Relaxed surfaces of Mn5O8 (C2/m)

Miller indices refer to the conventional cell with roughly a = 10.3 Å, b = 5.7 Å, c = 4.9 Å, beta = 109.4°. A slab's termination, or an adsorbate's site, needn't be the most stable one. Unless it was free, the lattice is the bulk crystal's, which may come from another functional.

A (100) slab (20 Mn and 32 O atoms), relaxed in r2SCAN+U:
52
Lattice="4.876 0 0 0 5.7313 0 0 0 33.2297" pbc="T T F"
Mn 0 2.866 7.651
O 1.87 2.866 8.164
O 1.597 0 8.301
O 4.001 1.272 8.25
O 4.001 4.459 8.25
Mn 0.011 0 9.293
Mn 2.453 1.459 9.26
Mn 2.453 4.272 9.26
O 3.222 0 10.289
O 0.896 1.311 10.344
O 3.124 2.866 10.286
O 0.896 4.421 10.344
Mn 4.854 2.866 11.435
Mn 1.719 0 12.026
O 3.473 0 13.138
O 0.816 1.574 13.099
O 0.816 4.158 13.099
O 3.342 2.866 13.166
Mn 4.146 1.378 14.171
Mn 1.707 2.866 14.17
Mn 4.146 4.353 14.171
O 4.819 0 15.204
O 2.598 1.575 15.242
O 0.072 2.866 15.174
O 2.598 4.157 15.242
Mn 1.697 0 16.314
Mn 3.435 2.866 16.915
O 2.533 1.291 17.987
O 0.312 2.866 18.025
O 2.533 4.441 17.987
O 0.183 0 18.055
Mn 3.424 0 19.059
Mn 0.986 1.488 19.058
Mn 0.986 4.244 19.058
O 1.789 0 20.063
O 4.315 1.292 20.13
O 1.659 2.866 20.091
O 4.315 4.439 20.13
Mn 3.412 2.866 21.203
Mn 0.277 0 21.794
O 2.005 0 22.945
O 4.236 1.554 22.886
O 1.909 2.866 22.941
O 4.236 4.177 22.886
Mn 0.245 2.866 23.937
Mn 2.678 1.406 23.97
Mn 2.678 4.325 23.97
O 3.535 2.866 24.928
O 1.13 1.595 24.981
O 1.13 4.137 24.981
O 3.26 0 25.066
Mn 0.255 0 25.576

A (201) slab (40 Mn and 64 O atoms), relaxed in r2SCAN+U with the first 36 atoms held:
104
Lattice="5.7313 0 0 0 16.404 0 0 0 26.7575" pbc="T T F"
O 1.575 0.983 11.596
O 4.156 0.983 11.596
O 1.291 9.185 11.596
O 4.441 9.185 11.596
Mn 0 7.831 11.926
Mn 2.866 16.033 11.926
O 1.291 6.476 12.256
O 4.441 6.476 12.256
O 1.575 14.678 12.256
O 4.156 14.678 12.256
O 0 2.743 12.952
O 2.866 10.945 12.952
O 2.866 2.829 13.052
Mn 0 4.812 13.104
O 0 11.031 13.052
Mn 2.866 13.014 13.104
Mn 1.378 1.586 13.379
Mn 4.353 1.586 13.379
Mn 1.487 9.788 13.379
Mn 4.244 9.788 13.379
O 2.866 0.344 13.706
Mn 2.866 6.563 13.653
O 0 8.546 13.706
Mn 0 14.765 13.653
O 0 0.43 13.805
O 2.866 8.632 13.805
O 1.575 4.899 14.502
O 4.156 4.899 14.502
O 1.291 13.101 14.502
O 4.441 13.101 14.502
Mn 2.866 3.544 14.832
Mn 0 11.746 14.832
O 1.575 2.19 15.162
O 4.156 2.19 15.162
O 1.291 10.392 15.162
O 4.441 10.392 15.162
O 2.866 3.105 7.179
O 0 3.111 7.255
O 2.866 0.531 7.467
Mn 1.429 1.804 7.471
Mn 4.302 1.804 7.471
O 0 0.721 8.033
Mn 2.866 14.995 8.085
O 1.402 5.248 8.606
O 4.329 5.248 8.606
O 1.598 13.422 8.689
O 4.133 13.422 8.689
Mn 2.866 4.064 8.761
Mn 0 3.989 8.929
Mn 2.866 12.003 8.952
O 1.486 2.848 9.381
O 4.245 2.848 9.381
O 1.651 10.568 9.387
O 4.08 10.568 9.387
O 0 15.147 10.043
O 0 7.219 10.148
O 2.866 7.193 10.063
Mn 0 0.701 10.22
O 2.866 15.327 10.154
Mn 2.866 9.532 10.319
Mn 1.464 6.032 10.393
Mn 4.267 6.032 10.393
Mn 0 10.829 10.543
Mn 1.392 13.988 10.461
Mn 4.34 13.988 10.461
O 2.866 4.757 10.639
O 0 4.767 10.693
O 0 12.849 10.893
O 2.866 12.846 10.923
Mn 2.866 2.568 10.995
Mn 0 8.806 15.761
O 0 14.933 15.835
O 2.866 14.93 15.863
O 0 6.618 16.12
O 2.866 6.608 16.064
Mn 2.866 0.546 16.215
Mn 1.474 13.792 16.296
Mn 4.257 13.792 16.296
Mn 0 1.843 16.438
Mn 1.402 5.343 16.365
Mn 4.33 5.343 16.365
Mn 2.866 10.675 16.536
O 2.866 4.156 16.61
O 0 12.453 16.603
O 0 4.183 16.695
O 2.866 12.633 16.715
O 1.214 0.807 17.37
O 4.517 0.807 17.37
O 1.38 8.529 17.376
O 4.352 8.529 17.376
Mn 2.866 7.388 17.827
Mn 0 15.777 17.805
Mn 0 7.313 17.996
O 1.267 14.358 18.068
O 4.464 14.358 18.068
O 1.464 6.128 18.153
O 4.268 6.128 18.153
O 2.866 10.657 18.724
Mn 0 12.786 18.673
Mn 1.436 9.574 19.286
Mn 4.295 9.574 19.286
O 0 10.847 19.292
O 2.866 8.267 19.501
O 0 8.273 19.578

A (001) slab (30 Mn and 48 O atoms), relaxed in r2SCAN+U:
78
Lattice="5.7313 0 0 0 10.3576 0 0 0 28.941" pbc="T T F"
O 0 0.413 6.607
O 2.866 0.04 6.985
Mn 1.476 1.096 7.469
Mn 4.256 1.096 7.469
O 2.866 2.305 7.958
O 0 2.162 8.24
O 1.65 5.205 9.275
O 4.081 5.205 9.275
Mn 2.866 3.771 9.458
O 1.225 0.172 9.566
O 4.507 0.172 9.566
Mn 2.866 6.57 9.642
Mn 0 9.102 9.899
Mn 0 1.587 9.96
O 1.513 7.932 10.205
O 4.218 7.932 10.205
Mn 0 4.743 10.425
O 1.334 2.858 10.452
O 4.397 2.858 10.452
Mn 2.866 9.949 10.677
O 0 6.284 11.827
O 2.866 6.291 11.787
O 0 1.193 11.871
O 2.866 1.187 12.018
Mn 1.4 7.469 12.075
Mn 4.332 7.469 12.075
O 0 8.754 12.216
Mn 1.486 2.4 12.286
Mn 4.245 2.4 12.286
O 2.866 3.592 12.541
O 2.866 8.729 12.459
O 0 3.604 12.7
Mn 0 10.352 13.686
Mn 2.866 5.234 13.79
O 1.553 7.096 13.919
O 4.178 7.096 13.919
O 1.29 1.932 14.099
O 4.441 1.932 14.099
Mn 2.866 8.391 14.374
Mn 0 3.225 14.567
O 1.575 9.684 14.841
O 4.156 9.684 14.841
O 1.313 4.52 15.022
O 4.419 4.52 15.022
Mn 0 6.383 15.151
Mn 2.866 1.265 15.255
O 2.866 8.013 16.241
O 0 8.025 16.401
O 0 2.888 16.482
O 2.866 2.863 16.725
Mn 1.379 9.217 16.654
Mn 4.352 9.217 16.654
O 0 0.073 16.923
Mn 1.466 4.148 16.866
Mn 4.265 4.148 16.866
O 2.866 0.066 17.069
O 2.866 5.333 17.113
O 0 5.326 17.154
Mn 0 1.668 18.264
Mn 2.866 6.874 18.515
O 1.531 8.76 18.489
O 4.2 8.76 18.489
O 1.352 3.686 18.736
O 4.379 3.686 18.736
Mn 2.866 2.516 19.042
Mn 2.866 10.031 18.981
Mn 0 5.048 19.299
O 1.641 1.088 19.375
O 4.09 1.088 19.375
Mn 0 7.847 19.483
O 1.215 6.413 19.665
O 4.516 6.413 19.665
O 2.866 9.456 20.701
O 0 9.313 20.982
Mn 1.39 0.165 21.472
Mn 4.341 0.165 21.472
O 0 1.221 21.956
O 2.866 0.848 22.334
